Relaxed structures from a DFT study of SiCl2CH3 adsorbed on Ir(111)

They can include metastable forms and reference structures, such as a clean host or a free molecule. Learned potentials proposed many of the starting structures, and made any amorphous part.

A slab (CCl2H3Ir96Si), relaxed in rev-vdW-DF2 with the first 64 atoms held:
103
Lattice="10.9144 0 0 -5.4572 9.4522 0 0 0 30" pbc="T T F"
Ir 1.364 0.788 6
Ir 4.093 0.788 6
Ir 6.822 0.788 6
Ir 9.55 0.788 6
Ir 0 3.151 6
Ir 2.729 3.151 6
Ir 5.457 3.151 6
Ir 8.186 3.151 6
Ir -1.364 5.514 6
Ir 1.364 5.514 6
Ir 4.093 5.514 6
Ir 6.822 5.514 6
Ir -2.729 7.877 6
Ir 0 7.877 6
Ir 2.729 7.877 6
Ir 5.457 7.877 6
Ir 0 0 8.228
Ir 2.729 0 8.228
Ir 5.457 0 8.228
Ir 8.186 0 8.228
Ir -1.364 2.363 8.228
Ir 1.364 2.363 8.228
Ir 4.093 2.363 8.228
Ir 6.822 2.363 8.228
Ir -2.729 4.726 8.228
Ir 0 4.726 8.228
Ir 2.729 4.726 8.228
Ir 5.457 4.726 8.228
Ir -4.093 7.089 8.228
Ir -1.364 7.089 8.228
Ir 1.364 7.089 8.228
Ir 4.093 7.089 8.228
Ir 0 1.575 10.456
Ir 2.729 1.575 10.456
Ir 5.457 1.575 10.456
Ir 8.186 1.575 10.456
Ir -1.364 3.938 10.456
Ir 1.364 3.938 10.456
Ir 4.093 3.938 10.456
Ir 6.822 3.938 10.456
Ir -2.729 6.301 10.456
Ir 0 6.301 10.456
Ir 2.729 6.301 10.456
Ir 5.457 6.301 10.456
Ir -4.093 8.665 10.456
Ir -1.364 8.665 10.456
Ir 1.364 8.665 10.456
Ir 4.093 8.665 10.456
Ir 1.364 0.788 12.684
Ir 4.093 0.788 12.684
Ir 6.822 0.788 12.684
Ir 9.55 0.788 12.684
Ir 0 3.151 12.684
Ir 2.729 3.151 12.684
Ir 5.457 3.151 12.684
Ir 8.186 3.151 12.684
Ir -1.364 5.514 12.684
Ir 1.364 5.514 12.684
Ir 4.093 5.514 12.684
Ir 6.822 5.514 12.684
Ir -2.729 7.877 12.684
Ir 0 7.877 12.684
Ir 2.729 7.877 12.684
Ir 5.457 7.877 12.684
Ir 2.739 0.004 14.9
Ir 5.461 0.012 14.925
Ir -1.361 2.361 14.897
Ir 1.374 2.363 14.895
Ir 4.101 2.365 14.92
Ir 6.812 2.357 14.919
Ir 0.01 4.723 14.901
Ir 2.738 4.72 14.901
Ir 5.453 4.713 14.906
Ir 8.183 4.719 14.899
Ir -1.356 7.089 14.894
Ir 1.372 7.083 14.905
Ir 4.1 7.08 14.9
Ir 6.821 7.081 14.904
Ir -5.452 9.447 14.898
Ir 2.73 9.451 14.899
Ir 0.012 1.566 17.079
Ir 2.709 1.552 17.075
Ir 8.222 1.566 17.077
Ir -1.349 3.932 17.08
Ir 1.363 3.932 17.077
Ir 6.863 3.949 17.073
Ir -2.711 6.295 17.08
Ir 0.01 6.295 17.082
Ir 2.739 6.3 17.081
Ir 5.477 6.307 17.081
Ir -1.363 8.641 17.076
Ir 1.39 8.639 17.079
Ir -4.08 8.656 17.083
Ir 4.107 8.658 17.082
Ir 5.482 1.549 17.151
Ir 4.098 3.944 17.191
Si 4.297 3.649 19.465
Cl 5.396 1.716 19.638
H 2.22 2.567 20.248
Cl 5.597 4.963 20.445
C 2.849 3.391 20.614
H 2.245 4.311 20.631
H 3.197 3.17 21.633

A slab (CCl2H3Ir96Si), relaxed in rev-vdW-DF2 with the first 64 atoms held:
103
Lattice="10.9144 0 0 -5.4572 9.4522 0 0 0 30" pbc="T T F"
Ir 1.364 0.788 6
Ir 4.093 0.788 6
Ir 6.822 0.788 6
Ir 9.55 0.788 6
Ir 0 3.151 6
Ir 2.729 3.151 6
Ir 5.457 3.151 6
Ir 8.186 3.151 6
Ir -1.364 5.514 6
Ir 1.364 5.514 6
Ir 4.093 5.514 6
Ir 6.822 5.514 6
Ir -2.729 7.877 6
Ir 0 7.877 6
Ir 2.729 7.877 6
Ir 5.457 7.877 6
Ir 0 0 8.228
Ir 2.729 0 8.228
Ir 5.457 0 8.228
Ir 8.186 0 8.228
Ir -1.364 2.363 8.228
Ir 1.364 2.363 8.228
Ir 4.093 2.363 8.228
Ir 6.822 2.363 8.228
Ir -2.729 4.726 8.228
Ir 0 4.726 8.228
Ir 2.729 4.726 8.228
Ir 5.457 4.726 8.228
Ir -4.093 7.089 8.228
Ir -1.364 7.089 8.228
Ir 1.364 7.089 8.228
Ir 4.093 7.089 8.228
Ir 0 1.575 10.456
Ir 2.729 1.575 10.456
Ir 5.457 1.575 10.456
Ir 8.186 1.575 10.456
Ir -1.364 3.938 10.456
Ir 1.364 3.938 10.456
Ir 4.093 3.938 10.456
Ir 6.822 3.938 10.456
Ir -2.729 6.301 10.456
Ir 0 6.301 10.456
Ir 2.729 6.301 10.456
Ir 5.457 6.301 10.456
Ir -4.093 8.665 10.456
Ir -1.364 8.665 10.456
Ir 1.364 8.665 10.456
Ir 4.093 8.665 10.456
Ir 1.364 0.788 12.684
Ir 4.093 0.788 12.684
Ir 6.822 0.788 12.684
Ir 9.55 0.788 12.684
Ir 0 3.151 12.684
Ir 2.729 3.151 12.684
Ir 5.457 3.151 12.684
Ir 8.186 3.151 12.684
Ir -1.364 5.514 12.684
Ir 1.364 5.514 12.684
Ir 4.093 5.514 12.684
Ir 6.822 5.514 12.684
Ir -2.729 7.877 12.684
Ir 0 7.877 12.684
Ir 2.729 7.877 12.684
Ir 5.457 7.877 12.684
Ir 0.011 0.001 14.897
Ir 2.738 0.01 14.9
Ir 5.457 0.006 14.905
Ir 8.191 0 14.896
Ir -1.356 2.359 14.902
Ir 1.379 2.358 14.899
Ir 4.097 2.36 14.936
Ir 6.81 2.354 14.926
Ir 0.008 4.717 14.897
Ir 2.737 4.715 14.906
Ir 5.449 4.712 14.926
Ir 8.187 4.721 14.893
Ir -4.086 7.094 14.899
Ir -1.362 7.096 14.894
Ir 1.366 7.086 14.89
Ir 4.1 7.086 14.894
Ir 5.519 1.545 17.14
Ir 0.009 1.565 17.08
Ir 8.223 1.569 17.078
Ir -1.355 3.936 17.08
Ir 1.343 3.943 17.069
Ir 6.86 3.946 17.079
Ir 4.107 3.985 17.137
Ir -2.714 6.293 17.08
Ir 0.011 6.295 17.075
Ir 2.734 6.32 17.067
Ir 5.481 6.315 17.078
Ir -1.359 8.625 17.067
Ir 1.393 8.636 17.068
Ir -4.085 8.656 17.081
Ir 4.11 8.659 17.081
Ir 2.728 1.564 17.193
Si 3.304 1.885 19.369
Cl 5.364 1.228 19.686
Cl 3.748 3.998 19.693
H 2.277 0.244 20.869
C 2.381 1.339 20.892
H 1.375 1.784 20.874
H 2.902 1.641 21.811

A slab (CCl2H3Ir96Si), relaxed in rev-vdW-DF2 with the first 64 atoms held:
103
Lattice="10.9144 0 0 -5.4572 9.4522 0 0 0 30" pbc="T T F"
Ir 1.364 0.788 6
Ir 4.093 0.788 6
Ir 6.822 0.788 6
Ir 9.55 0.788 6
Ir 0 3.151 6
Ir 2.729 3.151 6
Ir 5.457 3.151 6
Ir 8.186 3.151 6
Ir -1.364 5.514 6
Ir 1.364 5.514 6
Ir 4.093 5.514 6
Ir 6.822 5.514 6
Ir -2.729 7.877 6
Ir 0 7.877 6
Ir 2.729 7.877 6
Ir 5.457 7.877 6
Ir 0 0 8.228
Ir 2.729 0 8.228
Ir 5.457 0 8.228
Ir 8.186 0 8.228
Ir -1.364 2.363 8.228
Ir 1.364 2.363 8.228
Ir 4.093 2.363 8.228
Ir 6.822 2.363 8.228
Ir -2.729 4.726 8.228
Ir 0 4.726 8.228
Ir 2.729 4.726 8.228
Ir 5.457 4.726 8.228
Ir -4.093 7.089 8.228
Ir -1.364 7.089 8.228
Ir 1.364 7.089 8.228
Ir 4.093 7.089 8.228
Ir 0 1.575 10.456
Ir 2.729 1.575 10.456
Ir 5.457 1.575 10.456
Ir 8.186 1.575 10.456
Ir -1.364 3.938 10.456
Ir 1.364 3.938 10.456
Ir 4.093 3.938 10.456
Ir 6.822 3.938 10.456
Ir -2.729 6.301 10.456
Ir 0 6.301 10.456
Ir 2.729 6.301 10.456
Ir 5.457 6.301 10.456
Ir -4.093 8.665 10.456
Ir -1.364 8.665 10.456
Ir 1.364 8.665 10.456
Ir 4.093 8.665 10.456
Ir 1.364 0.788 12.684
Ir 4.093 0.788 12.684
Ir 6.822 0.788 12.684
Ir 9.55 0.788 12.684
Ir 0 3.151 12.684
Ir 2.729 3.151 12.684
Ir 5.457 3.151 12.684
Ir 8.186 3.151 12.684
Ir -1.364 5.514 12.684
Ir 1.364 5.514 12.684
Ir 4.093 5.514 12.684
Ir 6.822 5.514 12.684
Ir -2.729 7.877 12.684
Ir 0 7.877 12.684
Ir 2.729 7.877 12.684
Ir 5.457 7.877 12.684
Ir 2.737 0.005 14.898
Ir 5.463 0.009 14.91
Ir 8.188 0.001 14.897
Ir 1.373 2.362 14.894
Ir 4.103 2.367 14.917
Ir 9.55 2.361 14.897
Ir 0.011 4.721 14.901
Ir 2.74 4.719 14.901
Ir 5.458 4.716 14.917
Ir 8.18 4.716 14.91
Ir -1.355 7.084 14.886
Ir 1.375 7.082 14.901
Ir 4.098 7.082 14.894
Ir 6.821 7.08 14.898
Ir -5.453 9.449 14.895
Ir 6.811 2.369 14.951
Ir 5.473 1.52 17.136
Ir 0.012 1.566 17.08
Ir 2.707 1.552 17.073
Ir 8.228 1.551 17.082
Ir -1.329 3.929 17.076
Ir 1.371 3.93 17.078
Ir 6.877 3.953 17.136
Ir -2.703 6.313 17.067
Ir 0.012 6.294 17.079
Ir 2.739 6.299 17.078
Ir 5.466 6.332 17.073
Ir -1.362 8.636 17.066
Ir 1.39 8.638 17.076
Ir -4.079 8.656 17.079
Ir 4.107 8.659 17.08
Ir 4.093 3.938 17.193
Si 4.665 3.603 19.369
Cl 5.129 1.492 19.687
Cl 6.718 4.269 19.694
H 2.724 3.676 20.859
C 3.726 4.129 20.891
H 3.613 5.223 20.877
H 4.241 3.822 21.812
